Relaxed point defects in IrLiSe2 (P-3m1)

Each is one defect in a periodic cell, named by the atoms that it adds and removes. Nearby atoms may have rearranged, and its site needn't be the most stable one. Unless it was free, the lattice is the bulk crystal's, which may come from another functional.

One Li vacancy (Ir12Li11Se24, charge -1), loosely relaxed in r2SCAN:
47
Lattice="7.6085 0 -5.789 -3.8043 6.5892 -5.789 3.8043 6.5892 5.789" pbc="T T T"
Li 5.665 3.352 -8.697
Li 0.066 6.602 -8.696
Li 5.669 9.805 -8.688
Se 3.798 4.421 -7.027
Se 1.926 7.682 -7.025
Se 5.688 7.669 -7.013
Ir 1.906 3.313 -5.786
Ir 5.709 3.3 -5.794
Ir 0.004 6.575 -5.795
Ir 3.798 6.587 -5.765
Ir 7.607 6.583 -5.781
Ir 1.894 9.877 -5.787
Ir 5.713 9.894 -5.796
Se 3.811 2.191 -4.565
Se 7.613 2.17 -4.56
Se -1.933 5.505 -4.561
Se -0.013 8.776 -4.565
Se 7.613 8.792 -4.562
Se 5.737 12.104 -4.561
Se 1.893 5.495 -4.527
Se 5.712 5.486 -4.533
Se 3.81 8.802 -4.544
Li 5.728 3.247 -2.904
Li 1.902 3.289 -2.902
Li -0.068 6.595 -2.892
Li 3.81 6.598 -2.902
Li 7.61 6.582 -2.898
Li 1.892 9.887 -2.905
Li 5.744 9.951 -2.914
Se 1.92 1.099 -1.262
Se 3.808 4.399 -1.253
Se 1.89 7.685 -1.252
Se 9.507 7.703 -1.269
Se -0.004 10.98 -1.27
Se 3.811 10.984 -1.255
Se -0.01 4.398 -1.249
Se 7.605 4.379 -1.247
Se 5.706 7.703 -1.247
Ir 1.886 3.292 -0.018
Ir 3.802 6.597 -0.006
Ir 7.629 6.581 -0.021
Ir 1.902 9.904 -0.02
Se 1.915 5.477 1.246
Se 5.717 5.505 1.235
Se 3.793 8.794 1.239
Li 3.81 6.597 2.894
Ir 3.807 6.596 5.75

One interstitial Ir atom (Ir13Li12Se24, charge +3), loosely relaxed in r2SCAN:
49
Lattice="7.6085 0 -5.789 -3.8043 6.5892 -5.789 3.8043 6.5892 5.789" pbc="T T T"
Ir 3.819 6.484 -11.449
Li 3.511 6.428 -8.645
Se 5.675 7.665 -7.21
Se 3.827 4.312 -7.062
Se 1.802 7.667 -7.012
Ir 5.695 9.877 -5.963
Ir 3.786 6.56 -5.933
Ir 5.717 3.261 -5.809
Ir -0.008 6.52 -5.68
Se 5.713 5.528 -4.695
Se 3.837 8.755 -4.682
Se 7.606 8.755 -4.741
Se 3.807 2.178 -4.557
Se 1.976 5.469 -4.579
Se 5.665 11.969 -4.558
Se -1.881 5.29 -4.392
Se 7.564 2.585 -4.199
Se 0.041 9.062 -4.249
Ir -1.969 7.708 -3.935
Li 3.91 6.627 -2.971
Li 7.562 6.651 -2.954
Li 5.745 9.766 -2.975
Li 1.908 3.239 -2.923
Li 5.501 3.397 -2.876
Li 9.528 3.688 -2.852
Li 0.225 6.384 -2.893
Li 2.084 10.001 -2.928
Se 1.939 7.665 -1.373
Se 0.03 4.298 -1.265
Se 5.747 7.677 -1.279
Se 0.011 11.056 -1.264
Se 3.756 4.366 -1.231
Se 7.547 4.423 -1.248
Se 3.846 11.024 -1.231
Se 1.882 1.094 -1.058
Se 9.589 7.618 -1.142
Ir 0.004 6.578 -0.194
Ir 1.917 9.854 -0.159
Ir 5.695 3.276 -0.055
Ir 3.805 6.597 -0.093
Ir 7.626 6.562 -0.019
Ir 5.731 9.875 -0.039
Ir 1.9 3.366 0.132
Se 3.795 8.78 1.141
Se 5.693 5.501 1.194
Se 1.876 5.63 1.155
Li 3.817 6.639 2.85
Li 7.553 6.579 2.869
Li 1.898 9.663 2.881

One interstitial Ir atom (Ir13Li12Se24, charge +1), loosely relaxed in r2SCAN:
49
Lattice="7.6085 0 -5.789 -3.8043 6.5892 -5.789 3.8043 6.5892 5.789" pbc="T T T"
Ir 5.043 7.324 -9.139
Li 3.109 6.161 -8.413
Se 1.925 7.713 -7.007
Se 3.8 4.369 -6.933
Se 5.669 7.664 -6.901
Ir -3.737 6.621 -5.792
Ir 0.051 6.604 -5.821
Ir 5.728 9.899 -5.823
Ir 1.919 3.288 -5.726
Ir 5.708 3.328 -5.735
Ir 3.804 6.595 -5.71
Se 7.714 2.295 -4.685
Se -1.8 5.513 -4.644
Se 0.035 8.848 -4.632
Se 3.818 8.834 -4.553
Se 7.616 8.783 -4.552
Se 5.723 12.087 -4.615
Se 3.83 2.176 -4.509
Se 1.882 5.504 -4.494
Se 5.752 5.518 -4.515
Li 1.908 3.313 -2.913
Li 5.727 3.309 -2.879
Li 3.849 6.632 -2.902
Li 7.656 6.6 -2.903
Li 0.064 6.683 -2.882
Li 5.687 9.829 -2.9
Li 9.495 9.849 -2.881
Li 1.934 9.918 -2.936
Li 3.792 13.154 -2.913
Se 1.949 1.105 -1.308
Se -0.032 4.433 -1.291
Se 3.86 4.428 -1.324
Se 7.66 4.414 -1.303
Se 1.92 7.712 -1.262
Se 0.044 10.987 -1.255
Se 5.738 7.724 -1.237
Se 9.541 7.724 -1.249
Se 3.842 10.959 -1.224
Ir 1.941 3.345 -0.112
Ir 5.743 3.333 -0.053
Ir 0.025 6.596 -0.032
Ir 3.825 6.602 -0.049
Ir 7.642 6.613 -0.028
Ir 1.922 9.845 0.025
Se 1.948 5.49 1.185
Se 5.736 5.508 1.181
Se 3.809 8.758 1.256
Li 2.015 3.375 2.902
Li 3.865 6.587 2.851

Ir in place of one Li atom (Ir13Li11Se24, charge +2), loosely relaxed in r2SCAN:
48
Lattice="7.6085 0 -5.789 -3.8043 6.5892 -5.789 3.8043 6.5892 5.789" pbc="T T T"
Ir 3.785 6.397 -8.728
Se 5.625 7.63 -7.055
Se 3.801 4.533 -7.035
Se 1.951 7.604 -7.003
Ir 5.722 3.313 -5.855
Ir 1.934 9.9 -5.767
Ir 5.717 9.875 -5.785
Ir -0.004 6.601 -5.747
Ir 3.814 6.582 -5.633
Se 7.57 2.16 -4.56
Se 3.799 2.272 -4.592
Se 7.587 8.736 -4.585
Se -2.015 5.507 -4.541
Se 1.873 5.465 -4.506
Se 5.771 5.459 -4.538
Se 0.028 8.788 -4.54
Se 3.827 8.822 -4.495
Se 5.826 12.085 -4.537
Li 3.791 0.055 -2.892
Li 1.927 3.286 -2.898
Li 5.705 3.318 -2.872
Li 9.495 3.345 -2.901
Li 0.021 6.573 -2.888
Li 3.816 6.565 -2.881
Li 7.621 6.559 -2.903
Li 5.672 9.821 -2.894
Li 1.923 9.885 -2.898
Se 0.031 4.353 -1.269
Se 1.91 7.7 -1.256
Se 9.469 7.697 -1.278
Se -0.023 10.942 -1.301
Se 1.936 1.114 -1.246
Se 3.819 4.381 -1.207
Se 7.63 4.433 -1.186
Se 5.735 7.669 -1.227
Se 3.745 11.016 -1.227
Ir 0.005 6.543 -0.064
Ir 5.659 9.915 -0.07
Ir 1.935 3.288 0.027
Ir 3.816 6.595 -0.01
Ir 1.849 9.86 -0.002
Ir 7.613 6.633 0.062
Se 1.899 5.51 1.207
Se 3.81 8.803 1.194
Se 5.709 5.486 1.253
Li 3.807 6.603 2.864
Li 1.912 9.824 2.868
Ir 3.797 6.577 5.649
